Relaxed structures from a DFT study of an adlayer of cod on Si-terminated PtSi(011) (axes b < a < c)

They can include metastable forms and reference structures, such as a clean host or a free molecule. Learned potentials proposed many of the starting structures, and made any amorphous part.

A slab (C40H60Pt48Si48), relaxed in rev-vdW-DF2 with the first 48 atoms held:
196
Lattice="13.2958 0 0 -5.9615 11.8844 0 0 0 27.5" pbc="T T F"
Si 6.135 1.099 6
Si 12.101 1.52 6
Si 1.321 4.07 6
Si 7.286 4.491 6
Si -3.494 7.041 6
Si 2.472 7.462 6
Si 4.988 10.012 6
Si -2.342 10.433 6
Pt 3.877 0.831 6.859
Pt 8.06 2.352 6.859
Pt -0.938 3.802 6.859
Pt 3.245 5.323 6.859
Pt 7.544 6.773 6.859
Pt -1.569 8.294 6.859
Pt 2.729 9.744 6.859
Pt 6.912 11.265 6.859
Pt 10.164 0.376 7.21
Pt 1.167 1.826 7.21
Pt 5.35 3.347 7.21
Pt 9.648 4.797 7.21
Pt 0.535 6.318 7.21
Pt 4.834 7.768 7.21
Pt -4.279 9.289 7.21
Pt 0.019 10.739 7.21
Si 7.906 0.108 8.069
Si 10.422 2.658 8.069
Si 3.091 3.079 8.069
Si 5.607 5.629 8.069
Si -1.723 6.051 8.069
Si 0.793 8.601 8.069
Si 6.758 9.022 8.069
Si -4.021 11.572 8.069
Si 4.608 0.151 9.099
Si 7.124 2.701 9.099
Si -0.206 3.122 9.099
Si 2.31 5.672 9.099
Si 8.275 6.093 9.099
Si -2.505 8.643 9.099
Si 3.461 9.065 9.099
Si 5.977 11.615 9.099
Pt 0.567 0.984 9.958
Pt 4.866 2.433 9.958
Pt 9.049 3.955 9.958
Pt 0.051 5.405 9.958
Pt 4.234 6.926 9.958
Pt 8.533 8.376 9.958
Pt -0.58 9.897 9.958
Pt 3.719 11.347 9.958
Pt 6.339 4.907 10.245
Pt -2.69 6.442 10.219
Pt 5.802 9.408 10.238
Pt 6.939 0.485 10.268
Pt 11.132 1.943 10.273
Pt 2.167 3.464 10.257
Pt 1.533 7.871 10.304
Pt -3.278 10.849 10.293
Si -1.944 4.273 10.985
Si 6.529 7.227 10.993
Si 2.943 1.274 11.062
Si -0.705 7.578 11.11
Si 1.71 10.205 11.054
Si 7.798 10.537 11.133
Si 8.876 1.668 11.207
Si 4.145 4.576 11.228
Si -0.512 1.059 12.249
Si 8.042 4.089 12.294
Si 0.718 4.566 12.275
Si 3.143 6.973 12.348
Si 9.159 7.616 12.301
Si -1.661 10.082 12.314
Si 4.364 10.506 12.259
Si 5.536 1.649 12.448
Pt 1.451 2.321 12.778
Pt 10.007 5.384 12.839
Pt 5.116 8.273 12.832
Pt -1.263 3.283 13.001
Pt 7.264 6.33 13.035
Pt 0.393 11.293 12.986
Pt 10.485 0.883 13.05
Pt 5.793 3.922 13.071
Pt 2.388 9.235 13.135
Pt 3.595 0.392 13.193
Pt 0.832 6.755 13.203
Pt -1.811 7.793 13.222
Pt -3.954 9.809 13.234
Pt 6.682 10.716 13.236
Pt 3.101 4.736 13.4
Pt 7.928 1.945 13.518
Si 0.13 9.019 14.035
Si 1.33 0.159 14.107
Si -1.208 5.5 14.122
Si 2.651 11.529 14.06
Si 9.914 3.274 14.15
Si 5.111 6.105 14.155
Si 7.131 8.499 14.196
Si 3.118 2.502 14.457
C 7.941 1.464 15.731
H -2.707 9.533 15.847
C 10.286 4.01 15.914
C -1.773 4.971 15.924
C 2.42 11.883 15.901
C 1.399 0.694 15.959
H 5.821 1.18 16.015
H 8.785 5.56 15.978
C 5.506 6.76 15.968
C 6.39 8.048 15.966
H -0.486 11.034 16.012
H -0.674 1.364 16.058
C 2.226 1.991 16.143
H 8.742 2.101 16.126
H 6.329 2.857 16.064
H 5.702 8.905 16.095
H 1.345 9.556 16.14
H 1.533 11.323 16.223
H 1.54 2.849 16.275
H -2.139 5.946 16.3
H 1.186 7.159 16.345
H 3.609 7.741 16.335
C 0.35 9.11 16.253
C -0.698 10.01 16.34
C 6.623 1.842 16.385
H 6.095 5.92 16.395
H 6.901 11.537 16.376
H -3.982 11.75 16.398
H 10.454 0.193 16.496
H 10.571 3.126 16.517
H 8.191 3.997 16.514
H 3.558 5.982 16.48
C -0.005 0.653 16.578
H -0.479 3.408 16.634
C 9.063 4.667 16.567
H 0.289 4.989 16.632
C 4.169 6.871 16.731
H -0.535 7.189 16.688
H 8.317 7.452 16.781
C -2.1 9.766 16.756
C -0.661 4.471 16.855
C 0.397 7.734 16.857
H 7.949 9.172 16.91
H 3.767 10.507 16.861
C 3.567 11.596 16.86
C 7.506 8.162 17.016
H 3.956 1.142 17.12
H -2.495 10.73 17.119
H 3.873 2.902 17.189
C 3.26 1.984 17.279
H -2.228 7.695 17.404
C -2.345 8.698 17.836
C 6.681 1.825 17.939
C 9.297 5.082 18.047
C -0.055 0.926 18.098
H 9.928 5.985 18.071
H -3.403 8.773 18.123
H 7.55 2.434 18.24
C 9.243 0.192 18.308
H 9.329 1.29 18.328
H 0.121 2 18.266
H 5.792 2.352 18.321
C 4.261 6.959 18.272
C -0.96 4.66 18.366
C 0.742 7.821 18.354
H 1.712 8.341 18.448
H 12.221 0.712 18.457
H 8.327 5.367 18.483
H -1.208 5.724 18.532
C 7.09 7.956 18.49
C 6.759 0.468 18.582
H 4.978 6.194 18.618
H 6.873 6.888 18.645
C 2.728 1.921 18.729
H 3.286 6.673 18.694
H 0.933 6.799 18.732
C 4.642 8.32 18.779
C 1.925 11.653 18.787
H 5.81 0.019 18.9
C 0.956 0.132 18.866
H 1.956 2.701 18.852
C 9.934 4.009 18.876
H -0.023 4.478 18.921
C 5.899 8.769 18.885
C 11.255 3.801 18.975
H 3.821 8.996 19.044
H 4.069 11.684 18.974
C 2.194 0.573 19.13
H 7.954 8.194 19.136
C -1.502 8.87 19.073
H 6.069 9.796 19.227
H -5.282 11.002 19.174
C -0.228 8.504 19.274
H 1.844 10.666 19.257
H 3.554 2.194 19.406
H 9.264 3.321 19.402
H 11.593 2.951 19.575
H -3.071 11.793 19.653
H -2.002 9.371 19.911
H 0.192 8.725 20.262

A slab (C40H60Pt48Si48), relaxed in rev-vdW-DF2 with the first 48 atoms held:
196
Lattice="13.2958 0 0 -5.9615 11.8844 0 0 0 27.5" pbc="T T F"
Si 6.135 1.099 6
Si 12.101 1.52 6
Si 1.321 4.07 6
Si 7.286 4.491 6
Si -3.494 7.041 6
Si 2.472 7.462 6
Si 4.988 10.012 6
Si -2.342 10.433 6
Pt 3.877 0.831 6.859
Pt 8.06 2.352 6.859
Pt -0.938 3.802 6.859
Pt 3.245 5.323 6.859
Pt 7.544 6.773 6.859
Pt -1.569 8.294 6.859
Pt 2.729 9.744 6.859
Pt 6.912 11.265 6.859
Pt 10.164 0.376 7.21
Pt 1.167 1.826 7.21
Pt 5.35 3.347 7.21
Pt 9.648 4.797 7.21
Pt 0.535 6.318 7.21
Pt 4.834 7.768 7.21
Pt -4.279 9.289 7.21
Pt 0.019 10.739 7.21
Si 7.906 0.108 8.069
Si 10.422 2.658 8.069
Si 3.091 3.079 8.069
Si 5.607 5.629 8.069
Si -1.723 6.051 8.069
Si 0.793 8.601 8.069
Si 6.758 9.022 8.069
Si -4.021 11.572 8.069
Si 4.608 0.151 9.099
Si 7.124 2.701 9.099
Si -0.206 3.122 9.099
Si 2.31 5.672 9.099
Si 8.275 6.093 9.099
Si -2.505 8.643 9.099
Si 3.461 9.065 9.099
Si 5.977 11.615 9.099
Pt 0.567 0.984 9.958
Pt 4.866 2.433 9.958
Pt 9.049 3.955 9.958
Pt 0.051 5.405 9.958
Pt 4.234 6.926 9.958
Pt 8.533 8.376 9.958
Pt -0.58 9.897 9.958
Pt 3.719 11.347 9.958
Pt 6.34 4.908 10.243
Pt -2.69 6.442 10.219
Pt 5.804 9.408 10.238
Pt 6.938 0.485 10.267
Pt 11.131 1.943 10.274
Pt 2.167 3.463 10.257
Pt 1.532 7.871 10.306
Pt -3.278 10.849 10.288
Si -1.945 4.274 10.986
Si 6.532 7.226 10.994
Si 2.945 1.272 11.062
Si -0.707 7.579 11.11
Si 1.709 10.206 11.056
Si 7.8 10.535 11.135
Si 8.874 1.669 11.208
Si 4.143 4.576 11.225
Si -0.521 1.052 12.248
Si 8.041 4.095 12.293
Si 0.712 4.564 12.274
Si 3.131 6.969 12.346
Si 9.154 7.62 12.308
Si -1.661 10.087 12.316
Si 4.358 10.506 12.259
Si 5.533 1.654 12.45
Pt 1.442 2.315 12.77
Pt 10.003 5.388 12.838
Pt 5.101 8.268 12.82
Pt -1.269 3.281 13.002
Pt 7.26 6.338 13.044
Pt 0.39 11.297 12.985
Pt 10.479 0.882 13.054
Pt 5.792 3.929 13.063
Pt 2.381 9.236 13.139
Pt 3.594 0.402 13.198
Pt 0.825 6.753 13.205
Pt -1.814 7.795 13.22
Pt -3.946 9.82 13.221
Pt 6.679 10.706 13.236
Pt 3.092 4.728 13.394
Pt 7.923 1.949 13.517
Si 0.127 9.018 14.041
Si 1.322 0.154 14.101
Si -1.212 5.5 14.122
Si 5.094 6.098 14.146
Si 2.644 11.531 14.065
Si 9.909 3.278 14.152
Si 7.09 8.495 14.213
Si 3.092 2.502 14.464
C 7.926 1.475 15.73
H -2.712 9.598 15.774
C 8.364 0.009 15.905
C 10.279 4.017 15.915
C -1.778 4.977 15.924
C 1.368 0.692 15.951
H 5.802 1.201 16.007
H 12.595 1.378 16.034
H 8.784 5.573 15.974
C 5.452 6.751 15.963
C 6.33 8.041 15.975
H -0.476 11.052 15.984
C 2.196 1.988 16.143
H 8.727 2.111 16.127
H 6.319 2.875 16.055
H 5.639 8.897 16.1
C 0.335 9.12 16.247
H 1.336 9.557 16.151
H 1.514 11.334 16.223
H 1.508 2.844 16.28
H -2.144 5.953 16.297
H 3.551 7.734 16.302
C -0.706 10.032 16.311
H 6.858 11.547 16.345
C 6.607 1.859 16.379
H 6.035 5.914 16.401
H 3.493 5.975 16.438
H 1.159 7.166 16.386
H -4.023 11.747 16.401
H 10.432 0.204 16.513
H 10.562 3.135 16.521
H 8.183 4.013 16.514
C -0.042 0.659 16.557
H -0.487 3.416 16.639
C 9.058 4.681 16.566
H 0.283 4.997 16.635
C 4.103 6.861 16.703
H -0.569 7.207 16.684
C -2.118 9.808 16.698
H 8.251 7.445 16.8
C -0.668 4.48 16.858
C 0.36 7.751 16.87
H 7.872 9.163 16.947
H 3.744 10.519 16.876
C 3.544 11.607 16.872
C 7.434 8.148 17.036
H 3.926 1.138 17.123
H -2.502 10.776 17.062
H 3.834 2.897 17.204
C 3.225 1.976 17.284
H -2.289 7.734 17.322
C -2.409 8.733 17.759
C 6.658 1.845 17.933
C 9.292 5.098 18.045
H -3.475 8.818 18.011
C -0.1 0.924 18.078
H 9.927 6 18.067
H 7.527 2.452 18.238
C 4.169 6.942 18.246
C 9.212 0.205 18.318
H 9.3 1.303 18.338
H 0.08 1.996 18.253
H 5.768 2.375 18.309
H 12.172 0.714 18.43
C -0.969 4.672 18.367
C 0.665 7.856 18.374
H 8.323 5.388 18.48
H -1.221 5.736 18.529
C 7.006 7.92 18.503
H 1.625 8.392 18.49
C 6.728 0.488 18.578
H 4.871 6.167 18.601
H 3.183 6.664 18.649
H 6.783 6.851 18.639
C 2.684 1.901 18.73
C 0.902 0.12 18.847
H 0.861 6.841 18.767
C 4.556 8.295 18.771
C 1.891 11.67 18.79
H 5.776 0.043 18.893
H 1.915 2.683 18.857
C 9.925 4.026 18.877
H -0.032 4.494 18.924
C 5.815 8.734 18.897
C 11.245 3.815 18.977
C -1.607 8.891 19.025
H 3.738 8.974 19.035
H 4.033 11.696 18.989
C 2.141 0.552 19.118
H -5.345 10.99 19.149
H 7.866 8.145 19.158
C -0.338 8.53 19.264
H 5.988 9.755 19.254
H 1.804 10.685 19.263
H 3.509 2.163 19.414
H 9.253 3.34 19.403
H 11.582 2.965 19.579
H -3.13 11.765 19.642
H -2.136 9.381 19.851
H 0.047 8.744 20.268

A slab (C40H60Pt48Si48), relaxed in rev-vdW-DF2 with the first 48 atoms held:
196
Lattice="13.2958 0 0 -5.9615 11.8844 0 0 0 27.5" pbc="T T F"
Si 6.135 1.099 6
Si 12.101 1.52 6
Si 1.321 4.07 6
Si 7.286 4.491 6
Si -3.494 7.041 6
Si 2.472 7.462 6
Si 4.988 10.012 6
Si -2.342 10.433 6
Pt 3.877 0.831 6.859
Pt 8.06 2.352 6.859
Pt -0.938 3.802 6.859
Pt 3.245 5.323 6.859
Pt 7.544 6.773 6.859
Pt -1.569 8.294 6.859
Pt 2.729 9.744 6.859
Pt 6.912 11.265 6.859
Pt 10.164 0.376 7.21
Pt 1.167 1.826 7.21
Pt 5.35 3.347 7.21
Pt 9.648 4.797 7.21
Pt 0.535 6.318 7.21
Pt 4.834 7.768 7.21
Pt -4.279 9.289 7.21
Pt 0.019 10.739 7.21
Si 7.906 0.108 8.069
Si 10.422 2.658 8.069
Si 3.091 3.079 8.069
Si 5.607 5.629 8.069
Si -1.723 6.051 8.069
Si 0.793 8.601 8.069
Si 6.758 9.022 8.069
Si -4.021 11.572 8.069
Si 4.608 0.151 9.099
Si 7.124 2.701 9.099
Si -0.206 3.122 9.099
Si 2.31 5.672 9.099
Si 8.275 6.093 9.099
Si -2.505 8.643 9.099
Si 3.461 9.065 9.099
Si 5.977 11.615 9.099
Pt 0.567 0.984 9.958
Pt 4.866 2.433 9.958
Pt 9.049 3.955 9.958
Pt 0.051 5.405 9.958
Pt 4.234 6.926 9.958
Pt 8.533 8.376 9.958
Pt -0.58 9.897 9.958
Pt 3.719 11.347 9.958
Pt 6.34 4.906 10.245
Pt -2.689 6.442 10.221
Pt 5.803 9.408 10.239
Pt 6.939 0.485 10.269
Pt 11.133 1.943 10.27
Pt 2.167 3.465 10.259
Pt 1.534 7.871 10.303
Pt -3.277 10.849 10.292
Si -1.943 4.273 10.984
Si 6.53 7.227 10.992
Si 2.943 1.274 11.061
Si -0.703 7.577 11.112
Si 1.713 10.204 11.054
Si 7.799 10.536 11.132
Si 8.878 1.667 11.206
Si 4.148 4.574 11.23
Si -0.5 1.06 12.249
Si 8.052 4.087 12.297
Si 0.728 4.568 12.275
Si 3.155 6.972 12.348
Si 9.17 7.613 12.3
Si -1.652 10.078 12.317
Si 4.374 10.504 12.257
Si 5.544 1.644 12.447
Pt 1.461 2.324 12.786
Pt 10.018 5.383 12.846
Pt 5.128 8.272 12.838
Pt 10.496 0.885 13.042
Pt -1.25 3.284 12.995
Pt 7.274 6.327 13.03
Pt 0.406 11.291 12.986
Pt 5.803 3.917 13.074
Pt 2.403 9.234 13.133
Pt 3.6 0.387 13.185
Pt 0.846 6.754 13.202
Pt -1.799 7.791 13.229
Pt -3.949 9.807 13.233
Pt 6.689 10.718 13.239
Pt 3.113 4.735 13.405
Pt 7.936 1.94 13.522
Si 0.147 9.015 14.038
Si 1.34 0.159 14.109
Si 9.927 3.266 14.136
Si -1.196 5.5 14.135
Si 2.668 11.528 14.06
Si 5.125 6.104 14.156
Si 7.152 8.498 14.192
Si 3.138 2.497 14.456
C 7.955 1.456 15.737
H -2.622 9.586 15.784
C 8.428 -0.001 15.904
C 10.298 3.986 15.904
C -1.76 4.947 15.929
H -0.339 11.041 15.949
C 1.429 0.684 15.963
H 5.839 1.139 16.023
C 5.539 6.751 15.969
C 6.425 8.039 15.966
H -0.642 1.353 16.103
C 2.26 1.979 16.146
H 8.741 2.112 16.129
H 6.326 2.82 16.098
H 5.736 8.895 16.102
H 1.433 9.491 16.131
H 8.14 4.112 16.247
H 8.962 5.655 16.163
C 0.417 9.09 16.234
H 1.577 2.837 16.289
H -2.132 5.907 16.334
C -0.599 10.031 16.277
H 1.606 11.303 16.252
C 6.636 1.803 16.401
H 6.13 5.909 16.386
H 1.141 7.097 16.362
H 3.645 7.731 16.357
H 6.937 11.519 16.383
H -3.949 11.735 16.388
H 10.503 0.262 16.47
H 10.575 3.084 16.487
H -0.3 3.461 16.462
H 3.593 5.971 16.488
C 0.033 0.632 16.6
C 9.063 4.63 16.559
C 4.207 6.858 16.741
H -0.579 7.235 16.705
C -2.014 9.849 16.683
H 0.21 5.102 16.84
H 8.37 7.461 16.762
H 3.875 10.552 16.843
C 3.638 11.633 16.846
C -0.66 4.425 16.855
C 0.386 7.726 16.861
H 7.976 9.172 16.907
C 7.548 8.155 17.008
H -2.378 10.843 16.987
H 4.003 1.138 17.108
H 3.906 2.896 17.187
C 3.302 1.972 17.276
H -2.248 7.817 17.447
C -2.302 8.849 17.816
C 6.699 1.764 17.955
C 0.005 0.876 18.125
C 9.105 4.636 18.107
H -3.352 9.002 18.107
C 9.313 0.212 18.3
H 9.361 1.314 18.332
H 0.178 1.945 18.308
H 5.795 2.257 18.346
H 7.547 2.395 18.265
C -1.138 4.216 18.32
C 4.309 6.934 18.282
H 11.521 3.316 18.357
H 9.322 3.603 18.436
C 0.734 7.826 18.357
H 1.742 8.269 18.442
H 12.289 0.649 18.499
H 8.093 4.868 18.479
C 7.149 7.93 18.483
C 6.823 0.403 18.584
H 5.025 6.165 18.619
H 6.947 6.857 18.633
C 2.78 1.895 18.729
H 3.334 6.649 18.708
C 10.085 5.577 18.756
H 0.843 6.8 18.762
C 4.698 8.29 18.796
C 2.012 11.627 18.784
C 1.034 0.081 18.869
H 2 2.665 18.864
H -0.257 4.002 18.948
C -1.89 5.383 18.882
C 5.957 8.735 18.895
H -0.07 11.803 18.9
C -1.438 9.04 19.037
H 4.155 11.725 18.957
C 2.268 0.537 19.124
H 8.015 8.178 19.121
H 3.881 8.967 19.07
H 9.664 6.496 19.177
C -0.184 8.613 19.248
H 6.131 9.759 19.243
H 1.968 10.636 19.248
H -5.189 10.945 19.171
H 3.608 2.174 19.402
H -1.31 6.158 19.391
H -2.982 11.763 19.635
H -1.898 9.61 19.852
H 0.257 8.86 20.221

A slab (C48H72Pt48Si48), relaxed in rev-vdW-DF2 with the first 48 atoms held:
216
Lattice="13.2958 0 0 -5.9615 11.8844 0 0 0 27.5" pbc="T T F"
Si 6.135 1.099 6
Si 12.101 1.52 6
Si 1.321 4.07 6
Si 7.286 4.491 6
Si -3.494 7.041 6
Si 2.472 7.462 6
Si 4.988 10.012 6
Si -2.342 10.433 6
Pt 3.877 0.831 6.859
Pt 8.06 2.352 6.859
Pt -0.938 3.802 6.859
Pt 3.245 5.323 6.859
Pt 7.544 6.773 6.859
Pt -1.569 8.294 6.859
Pt 2.729 9.744 6.859
Pt 6.912 11.265 6.859
Pt 10.164 0.376 7.21
Pt 1.167 1.826 7.21
Pt 5.35 3.347 7.21
Pt 9.648 4.797 7.21
Pt 0.535 6.318 7.21
Pt 4.834 7.768 7.21
Pt -4.279 9.289 7.21
Pt 0.019 10.739 7.21
Si 7.906 0.108 8.069
Si 10.422 2.658 8.069
Si 3.091 3.079 8.069
Si 5.607 5.629 8.069
Si -1.723 6.051 8.069
Si 0.793 8.601 8.069
Si 6.758 9.022 8.069
Si -4.021 11.572 8.069
Si 4.608 0.151 9.099
Si 7.124 2.701 9.099
Si -0.206 3.122 9.099
Si 2.31 5.672 9.099
Si 8.275 6.093 9.099
Si -2.505 8.643 9.099
Si 3.461 9.065 9.099
Si 5.977 11.615 9.099
Pt 0.567 0.984 9.958
Pt 4.866 2.433 9.958
Pt 9.049 3.955 9.958
Pt 0.051 5.405 9.958
Pt 4.234 6.926 9.958
Pt 8.533 8.376 9.958
Pt -0.58 9.897 9.958
Pt 3.719 11.347 9.958
Pt 2.129 3.436 10.197
Pt 1.566 7.913 10.246
Pt 6.918 0.455 10.262
Pt 11.212 1.999 10.266
Pt 6.361 4.917 10.266
Pt -2.688 6.366 10.274
Pt -3.277 10.872 10.287
Pt 5.784 9.34 10.361
Si 8.929 1.675 10.991
Si 4.102 4.623 11.042
Si -0.699 7.598 10.995
Si 2.876 1.28 11.136
Si 1.673 10.219 11.093
Si 7.769 10.558 11.097
Si 6.543 7.199 11.168
Si -1.954 4.253 11.297
Si -0.484 1.33 12.227
Si 5.383 1.586 12.316
Si 8.022 4.185 12.304
Si 0.611 4.659 12.324
Si 3.226 7.221 12.255
Si 9.096 7.57 12.283
Si -1.694 10.129 12.334
Si 4.336 10.56 12.265
Pt 10.514 1.028 12.887
Pt 1.546 2.51 12.867
Pt 7.691 1.876 12.978
Pt 5.674 3.935 13.033
Pt 0.879 6.978 12.953
Pt -1.929 7.781 12.979
Pt 2.985 4.927 13.119
Pt 9.987 5.243 13.147
Pt -4.028 9.912 13.082
Pt 0.255 11.263 13.122
Pt 2.36 9.466 13.216
Pt 6.616 10.875 13.164
Pt 5.101 8.431 13.293
Pt 3.484 0.46 13.442
Pt 7.278 6.397 13.384
Pt -1.142 3.453 13.658
Si 1.073 0.409 14.054
Si 3.776 2.809 14.127
Si 4.957 6.042 14.086
Si 2.663 11.836 14.06
Si 9.723 2.893 14.222
Si 7.428 8.75 14.184
Si 0.029 8.921 14.157
Si -0.994 5.922 14.256
H 3.095 7.966 14.987
C 4.142 8.1 15.301
H 9.135 6.609 15.351
C 8.052 6.616 15.534
H 5.083 0.403 15.568
C 4.019 0.655 15.621
C -0.254 2.618 15.559
H 1.562 3.816 15.607
H 4.591 10.183 15.604
C 0.368 1.207 15.691
H -1.824 8.593 15.703
C 4.536 6.728 15.814
C 8.888 0.591 15.878
C 3.896 2.149 15.93
C 7.675 8.037 15.948
C -0.763 8.333 15.877
C 9.011 2.144 15.955
H 7.992 2.57 16.001
H 6.793 4.888 15.994
C -0.675 6.785 16
H 6.771 0.309 16.059
H -1.19 2.594 16.121
H -3.697 11.353 16.113
H 11.735 0.428 16.232
H 1.319 1.342 16.229
C 0.637 3.675 16.191
H 0.136 4.642 16.156
C 4.168 9.351 16.184
H 9.815 0.156 16.281
H 2.887 2.372 16.307
H 0.364 6.532 16.275
H 5.494 6.753 16.346
H 6.644 8.058 16.329
H 3.112 9.619 16.337
H 8.49 4.696 16.353
H 3.271 5.051 16.392
C 7.662 5.418 16.413
H -2.191 10.557 16.398
H 1.759 10.777 16.433
H 7.041 11.119 16.359
C -2.685 11.532 16.499
C 12.781 0.297 16.555
H 2.509 6.611 16.564
C 1.72 11.866 16.589
H 5.914 2.327 16.692
H 5.021 3.835 16.656
C 3.469 6.09 16.71
H -2.677 6.39 16.745
H -3.67 8.523 16.772
H -4.814 9.852 16.759
H -0.173 10.162 16.845
C 4.922 2.762 16.897
H 10.114 3.696 16.99
H -1.539 5.072 16.983
C -1.633 6.17 17.032
H 1.721 8.386 17.031
C 8.568 8.774 16.96
C -0.31 9.11 17.135
H 10.796 2.094 17.161
C 9.846 2.638 17.155
H 5.944 9.466 17.405
C 4.851 9.431 17.546
H 1.733 2.576 17.713
C 1.004 3.396 17.667
C 0.974 8.632 17.809
C 7.333 5.706 17.895
H 6.572 6.5 17.947
H -1.124 9.129 17.876
H 4.617 10.454 17.893
C 3.075 0.013 17.987
H 2.484 0.94 18.019
C 7.465 0.269 18.07
C 12.92 0.503 18.089
H 7.081 1.296 18.147
H 1.516 4.291 18.056
C 3.843 6.05 18.189
H 6.855 4.794 18.294
H 4.695 5.358 18.308
H 0.649 0.219 18.364
C 4.595 2.669 18.416
H 1.429 9.48 18.352
H -3.53 11.109 18.412
H 0.685 11.508 18.412
C -1.456 6.593 18.506
C 8.231 8.561 18.462
C 9.272 2.539 18.596
H 8.216 2.866 18.59
C -0.132 3.044 18.57
H 3.545 2.974 18.561
H -1.928 7.573 18.644
H 7.138 8.541 18.587
H 6.312 11.637 18.574
C -0.694 1.837 18.727
H 3.022 5.555 18.738
C 4.58 8.544 18.735
C 8.457 6.078 18.808
C 0.918 7.493 18.781
C 4.243 0.195 18.896
H 5.194 3.438 18.93
C 8.626 0.144 18.988
C 4.211 7.275 18.979
H -4.716 9.445 19.022
C 4.86 1.361 19.115
H -2.057 5.898 19.112
C -0.063 6.627 19.063
C 8.82 7.334 19.091
H 9.82 3.278 19.202
H -0.547 3.858 19.173
C 9.409 1.193 19.257
H 8.983 5.257 19.304
H 1.844 7.385 19.351
H 11.81 1.794 19.473
H 2.838 11.074 19.498
H -1.386 11.201 19.461
H 4.822 9.093 19.656
H 0.162 5.881 19.833
H -3.679 7.493 19.821
H 5.664 1.377 19.856
H 10.198 1.072 20.002
H 4.221 7.029 20.05
